Relaxed structures: I41/amd YVO4(100) on I4/mcm TlInTe2(110)

2 cells of YVO4(100) on 2 of TlInTe2(110), with [010] along [1-1-1]; the film is strained by +0.5% and −2.7% in the plane and +0.8% along its normal. The learned potential PET-MAD placed the film on the substrate, for up to three pairs of terminations. DFT then relaxed up to 6 Å on each side of the interface, with the rest of the substrate held and the rest of the film rigid, and the same atoms of each slab alone.

The interface (16 In, 96 O, 32 Te, 16 Tl, 24 V and 24 Y atoms), relaxed in r2SCAN+rVV10:
208
Lattice="7.0347 0 0 0.3964 12.405 0 0 0 60.48" pbc="T T F"
Tl 2.785 4.548 7.391
Tl 6.501 10.751 7.391
Te 4.48 1.542 7.772
Te 1.161 7.744 7.772
In 3.476 0.054 9.937
In 5.401 3.055 9.95
In 7.192 6.257 9.937
In 2.081 9.258 9.95
Te 1.128 3.585 10.022
Te 4.436 5.723 9.982
Te 4.844 9.787 10.022
Te 1.117 11.925 9.982
Te 4.442 1.544 12.132
Te 1.123 7.747 12.132
Tl 0.929 1.551 13.019
Tl 2.787 4.652 13.019
Tl 4.644 7.753 13.019
Tl 6.502 10.854 13.019
Te 6.304 4.652 13.859
Te 2.985 10.854 13.859
In 3.517 0 16.036
Te 6.314 0.432 16.036
Te 2.579 2.669 16.036
In 5.375 3.101 16.036
In 0.198 6.202 16.036
Te 2.994 6.635 16.036
Te 6.295 8.872 16.036
In 2.056 9.304 16.036
Te 6.304 4.652 18.213
Te 2.985 10.854 18.213
Tl 0.929 1.551 19.053
Tl 2.787 4.652 19.053
Tl 4.644 7.753 19.053
Tl 6.502 10.854 19.053
Te 4.446 1.551 19.894
Te 1.127 7.753 19.894
In 3.517 0 22.071
In 5.375 3.101 22.071
Te 1.137 3.533 22.071
Te 4.437 5.771 22.071
In 0.198 6.202 22.071
In 2.056 9.304 22.071
Te 4.852 9.736 22.071
Te 1.118 11.973 22.071
Te 4.446 1.551 24.248
Te 1.127 7.753 24.248
Tl 0.929 1.551 25.088
Tl 2.787 4.652 25.088
Tl 4.644 7.753 25.088
Tl 6.502 10.854 25.088
Te 6.304 4.653 26.006
Te 2.984 10.852 26.006
Te 6.278 0.413 28.08
Te 2.616 2.687 28.085
Te 2.957 6.613 28.085
Te 6.332 8.892 28.091
In 3.51 0.006 28.169
In 5.384 3.095 28.17
In 7.221 6.209 28.176
In 2.068 9.297 28.177
Te 6.325 4.644 30.374
Te 2.972 10.86 30.374
Tl 0.928 1.546 30.692
Tl 4.641 7.747 30.688
O 6.096 1.161 32.682
O 2.791 1.945 32.683
O 6.518 7.397 32.654
O 2.765 8.114 32.654
O 4.107 5.887 33.714
O 5.176 9.624 33.714
O 0.522 3.381 33.774
O 1.725 12.131 33.774
V 2.67 0.81 33.904
V 6.216 2.297 33.903
O 4.954 3.453 33.937
Y 6.319 5.427 33.919
O 1.51 5.852 33.929
V 2.809 7 33.89
V 6.473 8.512 33.89
O 0.738 9.66 33.928
Y 2.964 10.085 33.919
O 4.329 12.059 33.938
Y 2.746 3.868 34.001
Y 6.536 11.643 34
O 6.338 7.465 35.242
O 2.946 8.047 35.242
O 6.236 1.256 35.267
O 2.65 1.851 35.267
O 2.8 4.339 36.185
O 6.315 4.967 36.163
O 2.968 10.544 36.164
O 6.483 11.173 36.185
O 1.342 0.312 37.5
O 3.953 0.285 37.504
Y 6.172 0.796 37.497
Y 2.715 2.311 37.498
O 0.51 2.795 37.5
O 4.934 2.822 37.505
V 6.263 3.896 37.492
V 2.83 5.42 37.504
O 1.547 6.522 37.485
O 4.158 6.488 37.52
Y 6.373 6.994 37.48
Y 2.91 8.518 37.481
O 0.702 8.99 37.485
O 5.126 9.024 37.521
V 6.454 10.092 37.503
V 3.021 11.616 37.492
O 2.757 4.352 38.817
O 6.328 4.959 38.816
O 2.955 10.554 38.817
O 6.526 11.161 38.816
O 6.185 1.245 39.742
O 2.703 1.858 39.742
O 6.383 7.447 39.742
O 2.901 8.061 39.742
V 2.631 0.795 41.07
V 6.256 2.311 41.068
O 0.543 3.405 41.072
O 4.974 3.406 41.065
Y 2.758 3.89 41.07
Y 6.326 5.419 41.07
O 1.507 5.904 41.074
O 4.112 5.902 41.066
V 2.829 6.997 41.07
V 6.454 8.514 41.068
O 0.741 9.607 41.072
O 5.172 9.608 41.065
Y 2.956 10.092 41.07
Y 6.524 11.621 41.07
O 1.705 12.106 41.074
O 4.31 12.104 41.066
O 6.176 1.25 42.398
O 2.712 1.858 42.397
O 6.374 7.453 42.398
O 2.91 8.06 42.397
O 2.767 4.346 43.323
O 6.319 4.96 43.324
O 2.965 10.549 43.323
O 6.518 11.162 43.324
O 1.357 0.305 44.646
O 0.495 2.8 44.647
V 2.838 5.412 44.65
O 1.555 6.507 44.646
O 0.694 9.003 44.647
V 3.036 11.615 44.65
O 3.961 0.304 44.653
Y 6.176 0.788 44.651
Y 2.709 2.317 44.651
O 4.925 2.802 44.656
V 6.248 3.896 44.652
O 4.159 6.506 44.653
Y 6.374 6.991 44.651
Y 2.907 8.52 44.651
O 5.123 9.005 44.656
V 6.446 10.098 44.652
O 2.757 4.352 45.98
O 6.328 4.959 45.979
O 2.955 10.554 45.98
O 6.526 11.161 45.979
O 6.185 1.245 46.905
O 2.703 1.858 46.905
O 6.383 7.447 46.905
O 2.901 8.061 46.905
V 2.642 0.792 48.22
V 6.245 2.314 48.218
O 0.537 3.386 48.215
O 4.965 3.418 48.213
Y 2.755 3.901 48.247
Y 6.328 5.408 48.245
O 1.513 5.924 48.217
O 4.12 5.889 48.217
V 2.841 6.994 48.22
V 6.443 8.517 48.218
O 0.735 9.589 48.215
O 5.163 9.62 48.213
Y 2.954 10.103 48.247
Y 6.527 11.61 48.245
O 1.711 12.126 48.217
O 4.318 12.091 48.217
O 6.191 1.232 49.536
O 2.695 1.875 49.537
O 6.389 7.435 49.536
O 2.893 8.077 49.537
O 2.788 4.37 50.487
O 6.301 4.935 50.485
O 2.986 10.573 50.487
O 6.499 11.137 50.485
Y 6.172 0.755 51.726
Y 2.713 2.346 51.728
Y 6.37 6.957 51.726
Y 2.911 8.548 51.728
O 1.354 0.345 51.928
O 3.941 0.334 51.938
O 0.498 2.754 51.927
O 4.946 2.772 51.933
V 6.26 3.905 51.875
V 2.827 5.399 51.878
O 1.552 6.548 51.928
O 4.139 6.536 51.938
O 0.697 8.957 51.927
O 5.144 8.975 51.933
V 6.458 10.108 51.875
V 3.025 11.601 51.878
O 2.769 4.25 53.067
O 6.313 5.053 53.066
O 2.967 10.452 53.067
O 6.511 11.256 53.066

The strained slab of I41/amd YVO4(100) alone (96 O, 24 V and 24 Y atoms), relaxed in r2SCAN+rVV10:
144
Lattice="7.0347 0 0 0.3964 12.405 0 0 0 33.6" pbc="T T F"
O 6.195 1.154 6.591
O 2.698 1.952 6.591
O 6.395 7.357 6.591
O 2.894 8.155 6.591
O 0.527 3.435 7.736
O 4.968 3.445 7.74
O 1.529 5.876 7.74
O 4.123 5.864 7.739
O 0.726 9.637 7.739
O 5.166 9.647 7.737
O 1.728 12.078 7.737
O 4.322 12.067 7.742
V 2.646 0.809 7.788
V 6.247 2.298 7.787
V 2.844 7.012 7.788
V 6.446 8.5 7.787
Y 2.756 3.861 7.929
Y 6.334 5.448 7.929
Y 2.955 10.064 7.929
Y 6.533 11.651 7.929
O 6.205 1.276 9.177
O 2.688 1.833 9.178
O 6.401 7.478 9.177
O 2.889 8.035 9.178
O 2.781 4.333 10.122
O 6.309 4.978 10.121
O 2.978 10.536 10.122
O 6.507 11.18 10.121
O 1.346 0.316 11.437
O 3.959 0.283 11.449
Y 6.176 0.801 11.417
Y 2.714 2.308 11.418
O 0.509 2.793 11.437
O 4.931 2.825 11.449
V 6.261 3.895 11.44
V 2.828 5.417 11.44
O 1.544 6.519 11.436
O 4.158 6.486 11.449
Y 6.374 7.004 11.417
Y 2.912 8.51 11.418
O 0.707 8.995 11.437
O 5.129 9.028 11.45
V 6.459 10.097 11.44
V 3.026 11.619 11.44
O 2.759 4.353 12.757
O 6.329 4.96 12.756
O 2.957 10.555 12.757
O 6.528 11.162 12.756
O 6.186 1.246 13.682
O 2.704 1.859 13.682
O 6.384 7.449 13.682
O 2.902 8.062 13.682
V 2.632 0.796 15.01
V 6.258 2.312 15.008
O 0.544 3.406 15.012
O 4.975 3.407 15.005
Y 2.759 3.891 15.009
Y 6.327 5.42 15.01
O 1.508 5.905 15.014
O 4.113 5.903 15.006
V 2.831 6.998 15.01
V 6.456 8.515 15.008
O 0.742 9.609 15.012
O 5.173 9.61 15.005
Y 2.958 10.093 15.009
Y 6.525 11.622 15.01
O 1.706 12.107 15.014
O 4.311 12.105 15.006
O 6.177 1.252 16.338
O 2.713 1.859 16.337
O 6.375 7.454 16.338
O 2.911 8.061 16.337
O 2.768 4.347 17.263
O 6.321 4.961 17.264
O 2.966 10.55 17.263
O 6.519 11.163 17.264
O 1.358 0.306 18.586
O 3.962 0.305 18.593
Y 6.178 0.79 18.591
Y 2.711 2.318 18.591
O 0.497 2.801 18.587
O 4.926 2.804 18.596
V 6.249 3.897 18.591
V 2.839 5.413 18.59
O 1.557 6.508 18.586
O 4.161 6.507 18.593
Y 6.376 6.992 18.591
Y 2.909 8.521 18.591
O 0.695 9.004 18.587
O 5.125 9.006 18.596
V 6.447 10.1 18.591
V 3.038 11.616 18.59
O 2.759 4.353 19.919
O 6.329 4.96 19.918
O 2.957 10.555 19.919
O 6.528 11.162 19.918
O 6.186 1.246 20.844
O 2.704 1.859 20.845
O 6.384 7.449 20.844
O 2.902 8.062 20.845
V 2.644 0.793 22.16
V 6.246 2.316 22.158
O 0.538 3.387 22.154
O 4.966 3.419 22.153
Y 2.757 3.902 22.186
Y 6.33 5.409 22.184
O 1.514 5.925 22.156
O 4.121 5.89 22.157
V 2.842 6.995 22.16
V 6.444 8.518 22.158
O 0.737 9.59 22.154
O 5.164 9.621 22.153
Y 2.955 10.105 22.186
Y 6.528 11.611 22.184
O 1.712 12.127 22.156
O 4.319 12.092 22.157
O 6.192 1.234 23.476
O 2.696 1.876 23.476
O 6.39 7.436 23.476
O 2.894 8.079 23.476
O 2.789 4.372 24.427
O 6.302 4.936 24.425
O 2.987 10.574 24.427
O 6.5 11.139 24.425
Y 6.173 0.756 25.666
Y 2.715 2.347 25.667
Y 6.371 6.958 25.666
Y 2.913 8.549 25.667
V 6.261 3.906 25.815
V 2.828 5.4 25.817
V 6.459 10.109 25.815
V 3.027 11.603 25.817
O 1.355 0.347 25.868
O 3.942 0.335 25.877
O 0.5 2.755 25.866
O 4.947 2.773 25.872
O 1.554 6.549 25.868
O 4.141 6.537 25.877
O 0.698 8.958 25.866
O 5.146 8.976 25.872
O 2.771 4.251 27.007
O 6.314 5.054 27.006
O 2.969 10.453 27.007
O 6.512 11.257 27.006
